Relaxed structures: Pnma GeSe(001) on Ia-3 Pr2O3(100)

3 cells of GeSe(001) on 1 of Pr2O3(100), with [100] along [001]; the film is strained by +2.9% and −1.2% in the plane and +0.3% along its normal. The learned potential PET-MAD placed the film on the substrate, for up to three pairs of terminations. DFT then relaxed up to 6 Å on each side of the interface, with the rest of the substrate held and the rest of the film rigid, and the same atoms of each slab alone.

The interface (60 Ge, 96 O, 64 Pr and 60 Se atoms), relaxed in r2SCAN+rVV10:
280
Lattice="11.216 0 0 0 11.216 0 0 0 60.48" pbc="T T F"
Pr 5.839 2.95 7.114
Pr 5.382 8.559 7.122
Pr 2.602 0.275 7.531
Pr 8.618 5.883 7.524
O 6.541 4.845 7.999
O 4.665 10.439 8.036
O 4.043 2.166 8.069
O 7.177 7.777 8.072
O 6.943 1.715 8.373
O 9.632 4.128 8.362
O 4.271 7.317 8.368
O 1.582 9.735 8.358
O 1.372 1.39 8.97
O 9.845 6.992 8.969
O 2.22 5.286 9.335
O 9.009 10.888 9.319
Pr 8.749 2.4 9.764
Pr 2.471 8.014 9.763
Pr 5.653 0.415 9.945
Pr 2.781 3.121 9.917
Pr 5.561 6.02 9.941
Pr 8.438 8.724 9.921
Pr 11.157 5.272 9.985
Pr 0.057 10.881 9.99
O 4.562 4.316 11.167
O 1.027 6.928 11.248
O 6.661 9.924 11.169
O 3.987 1.301 11.346
O 10.183 1.318 11.252
O 7.232 6.907 11.342
O 7.064 1.701 11.395
O 9.479 4.23 11.406
O 4.156 7.311 11.388
O 1.741 9.838 11.408
O 1.382 3.92 11.692
O 9.838 9.532 11.691
Pr 2.778 5.622 12.445
Pr 8.433 0.014 12.451
Pr 5.272 2.804 12.815
Pr 10.88 2.804 12.815
Pr 0.336 8.412 12.815
Pr 5.944 8.412 12.815
Pr 2.804 0 13.151
Pr 8.412 5.608 13.151
O 1.365 1.673 14.042
O 6.973 3.935 14.042
O 9.851 7.281 14.042
O 4.243 9.543 14.042
O 9.543 1.227 14.18
O 3.935 4.381 14.18
O 1.673 6.835 14.18
O 7.281 9.989 14.18
O 4.381 1.365 14.488
O 9.989 4.243 14.488
O 6.835 6.973 14.488
O 1.227 9.851 14.488
Pr 0 0.336 15.619
Pr 2.804 2.804 15.619
Pr 8.412 2.804 15.619
Pr 5.608 5.272 15.619
Pr 0 5.944 15.619
Pr 2.804 8.412 15.619
Pr 8.412 8.412 15.619
Pr 5.608 10.88 15.619
O 6.835 1.365 16.75
O 1.227 4.243 16.75
O 4.381 6.973 16.75
O 9.989 9.851 16.75
O 1.673 1.227 17.057
O 7.281 4.381 17.057
O 9.543 6.835 17.057
O 3.935 9.989 17.057
O 9.851 1.673 17.196
O 4.243 3.935 17.196
O 1.365 7.281 17.196
O 6.973 9.543 17.196
Pr 8.412 0 18.087
Pr 2.804 5.608 18.087
Pr 0.336 2.804 18.423
Pr 5.944 2.804 18.423
Pr 5.272 8.412 18.423
Pr 10.88 8.412 18.423
Pr 2.804 0 18.759
Pr 8.412 5.608 18.759
O 4.243 1.673 19.65
O 9.851 3.935 19.65
O 6.973 7.281 19.65
O 1.365 9.543 19.65
O 7.281 1.227 19.788
O 1.673 4.381 19.788
O 3.935 6.835 19.788
O 9.543 9.989 19.788
O 1.227 1.365 20.096
O 6.835 4.243 20.096
O 9.989 6.973 20.096
O 4.381 9.851 20.096
Pr 5.608 0.336 21.227
Pr 2.804 2.804 21.227
Pr 8.412 2.804 21.227
Pr 0 5.272 21.227
Pr 5.608 5.944 21.227
Pr 2.804 8.412 21.227
Pr 8.412 8.412 21.227
Pr 0 10.88 21.227
O 9.989 1.365 22.358
O 4.381 4.243 22.358
O 1.227 6.973 22.358
O 6.835 9.851 22.358
O 3.935 1.227 22.665
O 9.543 4.381 22.665
O 7.281 6.835 22.665
O 1.673 9.989 22.665
O 6.973 1.673 22.804
O 1.365 3.935 22.804
O 4.243 7.281 22.804
O 9.851 9.543 22.804
Pr 8.412 0 23.695
Pr 2.804 5.608 23.695
Pr 5.28 2.824 24.014
Pr 10.908 2.791 24.01
Pr 0.318 8.406 24.043
Pr 5.935 8.403 24.003
Pr 2.767 0.013 24.339
Pr 8.464 5.645 24.369
O 7.032 3.964 25.223
O 4.207 9.561 25.198
O 1.376 1.685 25.318
O 9.622 1.222 25.396
O 3.954 4.364 25.397
O 1.612 6.801 25.423
O 9.835 7.341 25.415
O 7.298 9.94 25.388
O 4.333 1.404 25.69
O 10.13 4.293 25.669
O 6.846 7.002 25.715
O 1.186 9.844 25.712
Pr 5.606 10.956 26.671
Pr 8.529 2.876 26.822
Pr 5.669 5.274 26.798
Pr 2.791 8.403 26.844
Pr 0.027 0.331 26.882
Pr 2.813 2.794 26.872
Pr 0.039 5.927 26.918
Pr 8.331 8.446 26.896
O 7.218 1.137 27.501
O 4.026 6.618 27.635
O 7.726 4.72 28.134
O 4.13 9.826 28.172
O 1.598 1.342 28.297
O 1.332 4.304 28.325
O 9.933 9.898 28.264
O 9.979 1.799 28.425
O 4.44 3.76 28.419
O 9.569 6.901 28.375
O 1.315 7.366 28.502
O 6.792 9.662 28.523
Ge 7.907 6.211 29.15
Pr 8.336 0.238 29.238
Pr 2.993 5.718 29.366
Ge 5.736 2.986 29.504
Ge 5.274 9.623 29.5
Pr 0.486 2.603 29.725
Pr 10.854 8.295 29.757
Se 5.041 0.418 30.773
Se 4.878 7.805 30.89
Se 9.385 5.714 31.156
Ge 2.607 11.172 31.317
Se 5.202 4.34 31.449
Ge 2.555 8.525 31.387
Se 8.981 2.058 31.514
Se 8.661 9.55 31.555
Ge 2.807 3.991 32.177
Ge 8.534 4.013 33.001
Ge 8.53 7.49 32.995
Ge 8.526 0.259 33.282
Se 2.911 9.778 33.466
Se 2.937 5.957 33.635
Se 10.963 7.72 33.599
Se 11.007 0.225 33.684
Se 3.042 2.139 33.697
Se 10.988 3.971 33.67
Ge 5.445 9.667 33.994
Ge 5.504 2.213 34.096
Ge 5.417 5.911 34.107
Ge 0.052 5.865 35.348
Ge 0.031 2.104 35.401
Ge 0.014 9.565 35.372
Se 5.337 0.262 35.765
Se 5.315 7.848 35.776
Se 8.705 2.146 35.91
Se 5.377 4.049 35.876
Se 8.705 5.885 35.91
Se 8.705 9.623 35.91
Ge 2.861 0.273 36.401
Ge 2.861 4.012 36.401
Ge 2.861 7.75 36.401
Ge 8.466 0.277 37.629
Ge 8.466 4.015 37.629
Ge 8.466 7.754 37.629
Se 3.101 2.14 38.119
Se 3.101 5.879 38.119
Se 3.101 9.618 38.119
Se 10.972 0.273 38.211
Se 10.972 4.011 38.211
Se 10.972 7.75 38.211
Ge 5.604 2.137 38.688
Ge 5.604 5.876 38.688
Ge 5.604 9.615 38.688
Ge 11.213 2.142 39.926
Ge 11.213 5.881 39.926
Ge 11.213 9.62 39.926
Se 5.363 0.27 40.406
Se 5.363 4.008 40.406
Se 5.363 7.747 40.406
Se 8.705 2.146 40.496
Se 8.705 5.885 40.496
Se 8.705 9.623 40.496
Ge 2.861 0.273 40.987
Ge 2.861 4.012 40.987
Ge 2.861 7.75 40.987
Ge 8.466 0.277 42.216
Ge 8.466 4.015 42.216
Ge 8.466 7.754 42.216
Se 3.101 2.14 42.705
Se 3.101 5.879 42.705
Se 3.101 9.618 42.705
Se 10.972 0.273 42.797
Se 10.972 4.011 42.797
Se 10.972 7.75 42.797
Ge 5.604 2.137 43.274
Ge 5.604 5.876 43.274
Ge 5.604 9.615 43.274
Ge 11.213 2.142 44.512
Ge 11.213 5.881 44.512
Ge 11.213 9.62 44.512
Se 5.363 0.27 44.993
Se 5.363 4.008 44.993
Se 5.363 7.747 44.993
Se 8.705 2.146 45.082
Se 8.705 5.885 45.082
Se 8.705 9.623 45.082
Ge 2.861 0.273 45.574
Ge 2.861 4.012 45.574
Ge 2.861 7.75 45.574
Ge 8.466 0.277 46.802
Ge 8.466 4.015 46.802
Ge 8.466 7.754 46.802
Se 3.101 2.14 47.292
Se 3.101 5.879 47.292
Se 3.101 9.618 47.292
Se 10.972 0.273 47.383
Se 10.972 4.011 47.383
Se 10.972 7.75 47.383
Ge 5.577 2.137 47.989
Ge 5.577 5.875 47.989
Ge 5.577 9.614 47.989
Ge 0.067 2.142 49.068
Ge 0.067 5.881 49.068
Ge 0.067 9.619 49.068
Se 5.3 0.269 49.696
Se 8.749 2.148 49.712
Se 5.3 4.008 49.696
Se 8.749 5.887 49.712
Se 5.3 7.746 49.696
Se 8.749 9.626 49.712
Ge 2.785 0.269 50.253
Ge 2.785 4.007 50.253
Ge 2.785 7.746 50.253
Ge 8.516 0.278 51.401
Ge 8.516 4.016 51.401
Ge 8.516 7.755 51.401
Se 11.076 0.276 51.819
Se 11.076 4.015 51.819
Se 11.076 7.753 51.819
Se 3.098 2.138 51.96
Se 3.098 5.876 51.96
Se 3.098 9.615 51.96
Ge 0.864 2.144 53.209
Ge 0.864 5.883 53.209
Ge 0.864 9.621 53.209

The strained slab of Pnma GeSe(001) alone (60 Ge and 60 Se atoms), relaxed in r2SCAN+rVV10:
120
Lattice="11.216 0 0 0 11.216 0 0 0 38.4" pbc="T T F"
Ge 6.468 2.097 7.641
Ge 6.467 5.836 7.641
Ge 6.467 9.575 7.642
Se 8.723 2.096 8.848
Se 8.723 5.835 8.848
Se 8.723 9.573 8.848
Se 5.505 0.228 9.066
Se 5.506 3.966 9.066
Se 5.505 7.705 9.066
Ge 2.928 0.225 9.408
Ge 2.929 3.963 9.408
Ge 2.929 7.702 9.408
Ge 8.403 0.227 10.572
Ge 8.403 3.965 10.572
Ge 8.404 7.704 10.572
Se 10.919 0.225 11.081
Se 3.136 2.093 11.114
Se 10.919 3.964 11.081
Se 3.135 5.832 11.114
Se 10.919 7.703 11.081
Se 3.135 9.571 11.114
Ge 5.698 2.093 11.741
Ge 5.698 5.831 11.742
Ge 5.698 9.57 11.742
Ge 11.194 2.094 12.801
Ge 11.194 5.833 12.801
Ge 11.194 9.572 12.801
Se 5.378 0.223 13.438
Se 5.378 3.961 13.438
Se 5.378 7.7 13.438
Se 8.715 2.094 13.494
Se 8.715 5.833 13.494
Se 8.715 9.572 13.494
Ge 2.871 0.221 13.985
Ge 2.871 3.96 13.985
Ge 2.871 7.699 13.985
Ge 8.476 0.225 15.213
Ge 8.476 3.963 15.213
Ge 8.476 7.702 15.213
Se 3.111 2.088 15.703
Se 3.111 5.827 15.703
Se 3.111 9.566 15.703
Se 10.982 0.221 15.795
Se 10.982 3.959 15.795
Se 10.982 7.698 15.795
Ge 5.614 2.086 16.272
Ge 5.614 5.824 16.272
Ge 5.614 9.563 16.272
Ge 0.006 2.09 17.51
Ge 0.006 5.829 17.51
Ge 0.006 9.568 17.51
Se 5.373 0.218 17.99
Se 5.373 3.957 17.99
Se 5.373 7.695 17.99
Se 8.715 2.094 18.08
Se 8.715 5.833 18.08
Se 8.715 9.572 18.08
Ge 2.871 0.221 18.572
Ge 2.871 3.96 18.572
Ge 2.871 7.699 18.572
Ge 8.476 0.225 19.8
Ge 8.476 3.963 19.8
Ge 8.476 7.702 19.8
Se 3.111 2.088 20.289
Se 3.111 5.827 20.289
Se 3.111 9.566 20.289
Se 10.982 0.221 20.381
Se 10.982 3.959 20.381
Se 10.982 7.698 20.381
Ge 5.614 2.086 20.858
Ge 5.614 5.824 20.858
Ge 5.614 9.563 20.858
Ge 0.006 2.09 22.096
Ge 0.006 5.829 22.096
Ge 0.006 9.568 22.096
Se 5.373 0.218 22.577
Se 5.373 3.957 22.577
Se 5.373 7.695 22.577
Se 8.715 2.094 22.666
Se 8.715 5.833 22.666
Se 8.715 9.572 22.666
Ge 2.871 0.221 23.158
Ge 2.871 3.96 23.158
Ge 2.871 7.699 23.158
Ge 8.476 0.225 24.386
Ge 8.476 3.963 24.386
Ge 8.476 7.702 24.386
Se 3.111 2.088 24.876
Se 3.111 5.827 24.876
Se 3.111 9.566 24.876
Se 10.982 0.221 24.967
Se 10.982 3.959 24.967
Se 10.982 7.698 24.967
Ge 5.587 2.085 25.573
Ge 5.587 5.823 25.573
Ge 5.587 9.562 25.573
Ge 0.076 2.09 26.652
Ge 0.076 5.829 26.652
Ge 0.076 9.567 26.652
Se 5.31 0.217 27.28
Se 8.758 2.097 27.296
Se 5.31 3.956 27.28
Se 8.758 5.835 27.296
Se 5.31 7.694 27.28
Se 8.758 9.574 27.296
Ge 2.795 0.217 27.837
Ge 2.795 3.955 27.837
Ge 2.795 7.694 27.837
Ge 8.525 0.226 28.985
Ge 8.525 3.964 28.985
Ge 8.525 7.703 28.985
Se 11.085 0.224 29.403
Se 11.085 3.963 29.403
Se 11.085 7.701 29.403
Se 3.107 2.086 29.544
Se 3.107 5.824 29.544
Se 3.107 9.563 29.544
Ge 0.873 2.092 30.794
Ge 0.873 5.831 30.794
Ge 0.873 9.57 30.794

The interface (60 Ge, 96 O, 64 Pr and 60 Se atoms), relaxed in r2SCAN+rVV10:
280
Lattice="11.216 0 0 0 11.216 0 0 0 61.44" pbc="T T F"
O 1.799 1.524 6.867
Pr 0.659 2.997 7.972
Pr 5.096 8.176 8.071
Pr 2.752 0.167 8.318
Pr 8.448 5.589 8.57
O 9.906 3.889 9.091
O 6.895 7.386 9.058
O 4.202 1.545 9.436
O 4.031 6.943 9.382
O 1.453 9.72 9.38
O 4.571 9.81 9.375
O 1.657 4.301 9.464
O 1.17 1.422 9.668
O 7.137 4.376 9.849
O 9.678 6.871 9.86
O 8.242 0.109 10.216
Pr 5.766 0.36 10.716
Pr 8.566 2.602 10.739
Pr 2.762 8.471 10.828
Pr 8.255 8.626 10.759
Pr 11.179 10.902 10.758
Pr 2.853 2.781 10.877
Pr 0.035 5.313 10.855
Pr 5.607 5.872 10.877
O 4.397 4.262 12.024
O 1.262 7.02 11.983
O 10.134 1.336 12.09
O 6.666 9.855 12.085
O 9.546 4.286 12.247
O 7.302 6.941 12.218
O 4.038 1.174 12.34
O 9.814 9.493 12.319
O 1.587 10.039 12.296
O 7.018 1.764 12.379
O 4.249 7.276 12.383
O 1.375 3.999 12.458
Pr 8.398 0.019 13.267
Pr 2.816 5.629 13.357
Pr 5.272 2.804 13.685
Pr 10.88 2.804 13.685
Pr 0.336 8.412 13.685
Pr 5.944 8.412 13.685
Pr 2.804 0 14.021
Pr 8.412 5.608 14.021
O 1.365 1.673 14.912
O 6.973 3.935 14.912
O 9.851 7.281 14.912
O 4.243 9.543 14.912
O 9.543 1.227 15.05
O 3.935 4.381 15.05
O 1.673 6.835 15.05
O 7.281 9.989 15.05
O 4.381 1.365 15.358
O 9.989 4.243 15.358
O 6.835 6.973 15.358
O 1.227 9.851 15.358
Pr 0 0.336 16.489
Pr 2.804 2.804 16.489
Pr 8.412 2.804 16.489
Pr 5.608 5.272 16.489
Pr 0 5.944 16.489
Pr 2.804 8.412 16.489
Pr 8.412 8.412 16.489
Pr 5.608 10.88 16.489
O 6.835 1.365 17.62
O 1.227 4.243 17.62
O 4.381 6.973 17.62
O 9.989 9.851 17.62
O 1.673 1.227 17.927
O 7.281 4.381 17.927
O 9.543 6.835 17.927
O 3.935 9.989 17.927
O 9.851 1.673 18.066
O 4.243 3.935 18.066
O 1.365 7.281 18.066
O 6.973 9.543 18.066
Pr 8.412 0 18.957
Pr 2.804 5.608 18.957
Pr 0.336 2.804 19.293
Pr 5.944 2.804 19.293
Pr 5.272 8.412 19.293
Pr 10.88 8.412 19.293
Pr 2.804 0 19.629
Pr 8.412 5.608 19.629
O 4.243 1.673 20.52
O 9.851 3.935 20.52
O 6.973 7.281 20.52
O 1.365 9.543 20.52
O 7.281 1.227 20.658
O 1.673 4.381 20.658
O 3.935 6.835 20.658
O 9.543 9.989 20.658
O 1.227 1.365 20.966
O 6.835 4.243 20.966
O 9.989 6.973 20.966
O 4.381 9.851 20.966
Pr 5.608 0.336 22.097
Pr 2.804 2.804 22.097
Pr 8.412 2.804 22.097
Pr 0 5.272 22.097
Pr 5.608 5.944 22.097
Pr 2.804 8.412 22.097
Pr 8.412 8.412 22.097
Pr 0 10.88 22.097
O 9.989 1.365 23.228
O 4.381 4.243 23.228
O 1.227 6.973 23.228
O 6.835 9.851 23.228
O 3.935 1.227 23.535
O 9.543 4.381 23.535
O 7.281 6.835 23.535
O 1.673 9.989 23.535
O 6.973 1.673 23.674
O 1.365 3.935 23.674
O 4.243 7.281 23.674
O 9.851 9.543 23.674
Pr 8.412 0 24.565
Pr 2.804 5.608 24.565
Pr 0.307 8.376 24.836
Pr 5.298 2.816 24.863
Pr 10.91 2.783 24.934
Pr 5.896 8.448 24.901
Pr 8.412 5.606 25.21
Pr 2.786 0.009 25.327
O 6.977 3.972 26.065
O 9.873 7.222 26.104
O 1.419 1.758 26.239
O 4.149 9.458 26.154
O 9.676 1.09 26.321
O 3.974 4.359 26.278
O 1.586 6.877 26.31
O 7.119 10.156 26.269
O 4.551 1.364 26.505
O 6.93 7.095 26.526
O 0.918 9.872 26.459
O 9.958 4.183 26.602
Pr 8.549 8.636 27.419
Pr 8.335 2.719 27.576
Pr 2.992 2.823 27.732
Pr 5.671 5.427 27.692
Pr 0.227 0.336 27.816
Pr 11.134 5.932 27.758
Pr 2.559 8.55 27.754
Pr 5.342 10.834 27.797
O 2.786 11.017 28.224
O 1.536 4.469 28.559
O 4.046 6.933 28.609
O 6.758 1.215 28.94
O 7.28 4.257 28.939
O 10.063 9.96 28.969
O 6.98 9.28 29.124
O 4.407 4.004 29.238
O 9.241 7.196 29.215
O 9.692 1.666 29.36
O 1.142 7.355 29.362
Pr 2.822 5.679 29.981
Pr 8.26 11.024 30.178
Ge 7.451 7.797 30.308
Pr 6.152 3.006 30.367
Pr 10.639 8.384 30.592
Ge 10.494 2.558 30.764
O 8.493 8.92 31.29
Ge 2.53 2.756 31.503
Se 8.511 3.528 32.243
Se 10.362 0.378 32.366
Se 6.411 0.492 32.455
Se 2.767 0.495 32.559
Ge 8.62 5.971 32.626
Se 4.496 3.869 32.692
Se 0.883 3.824 32.98
Ge 4.574 6.381 32.984
Ge 1.015 6.272 33.148
Ge 8.368 0.882 34.027
Ge 0.886 0.806 34.24
Ge 4.668 0.868 34.248
Se 6.679 6.172 34.342
Se 10.248 6.163 34.652
Se 0.906 9.55 34.739
Se 8.404 9.598 34.707
Se 4.643 9.585 34.752
Se 2.849 6.299 34.855
Ge 6.554 3.687 35.216
Ge 10.289 3.633 35.342
Ge 2.785 3.721 35.289
Ge 6.562 9.362 36.436
Ge 2.796 9.348 36.483
Ge 10.213 9.356 36.452
Se 0.925 3.983 37.04
Se 4.742 4.02 36.96
Se 8.364 4.012 36.979
Se 2.794 0.644 37.072
Se 6.532 0.644 37.072
Se 10.271 0.644 37.072
Ge 0.921 6.488 37.564
Ge 4.659 6.488 37.564
Ge 8.398 6.488 37.564
Ge 0.924 0.883 38.792
Ge 4.663 0.883 38.792
Ge 8.402 0.883 38.792
Se 2.788 6.248 39.282
Se 6.527 6.248 39.282
Se 10.265 6.248 39.282
Se 0.92 9.594 39.373
Se 4.659 9.594 39.373
Se 8.397 9.594 39.373
Ge 2.785 3.745 39.851
Ge 6.524 3.745 39.851
Ge 10.262 3.745 39.851
Ge 2.79 9.352 41.089
Ge 6.528 9.352 41.089
Ge 10.267 9.352 41.089
Se 0.917 3.986 41.569
Se 4.656 3.986 41.569
Se 8.395 3.986 41.569
Se 2.794 0.644 41.659
Se 6.532 0.644 41.659
Se 10.271 0.644 41.659
Ge 0.921 6.488 42.151
Ge 4.659 6.488 42.151
Ge 8.398 6.488 42.151
Ge 0.924 0.883 43.379
Ge 4.663 0.883 43.379
Ge 8.402 0.883 43.379
Se 2.788 6.248 43.868
Se 6.527 6.248 43.868
Se 10.265 6.248 43.868
Se 0.92 9.594 43.96
Se 4.659 9.594 43.96
Se 8.397 9.594 43.96
Ge 2.785 3.745 44.437
Ge 6.524 3.745 44.437
Ge 10.262 3.745 44.437
Ge 2.79 9.352 45.675
Ge 6.528 9.352 45.675
Ge 10.267 9.352 45.675
Se 2.794 0.644 46.245
Se 6.532 0.644 46.245
Se 10.271 0.644 46.245
Se 0.917 3.986 46.156
Se 4.656 3.986 46.156
Se 8.395 3.986 46.156
Ge 0.921 6.488 46.737
Ge 4.659 6.488 46.737
Ge 8.398 6.488 46.737
Ge 0.924 0.883 47.965
Ge 4.663 0.883 47.965
Ge 8.402 0.883 47.965
Se 2.788 6.248 48.455
Se 6.527 6.248 48.455
Se 10.265 6.248 48.455
Se 0.92 9.594 48.546
Se 4.659 9.594 48.546
Se 8.397 9.594 48.546
Ge 2.784 3.772 49.152
Ge 6.523 3.772 49.152
Ge 10.262 3.772 49.152
Ge 2.789 9.283 50.231
Ge 6.528 9.283 50.231
Ge 10.267 9.283 50.231
Se 2.796 0.601 50.875
Se 6.535 0.601 50.875
Se 10.273 0.601 50.875
Se 0.916 4.049 50.859
Se 4.655 4.049 50.859
Se 8.394 4.049 50.859
Ge 0.916 6.564 51.416
Ge 4.655 6.564 51.416
Ge 8.394 6.564 51.416
Ge 0.925 0.834 52.564
Ge 4.664 0.834 52.564
Ge 8.402 0.834 52.564
Se 0.923 9.489 52.982
Se 4.662 9.489 52.982
Se 8.401 9.489 52.982
Se 2.785 6.251 53.123
Se 6.524 6.251 53.123
Se 10.262 6.251 53.123
Ge 2.792 8.486 54.373
Ge 6.53 8.486 54.373
Ge 10.269 8.486 54.373
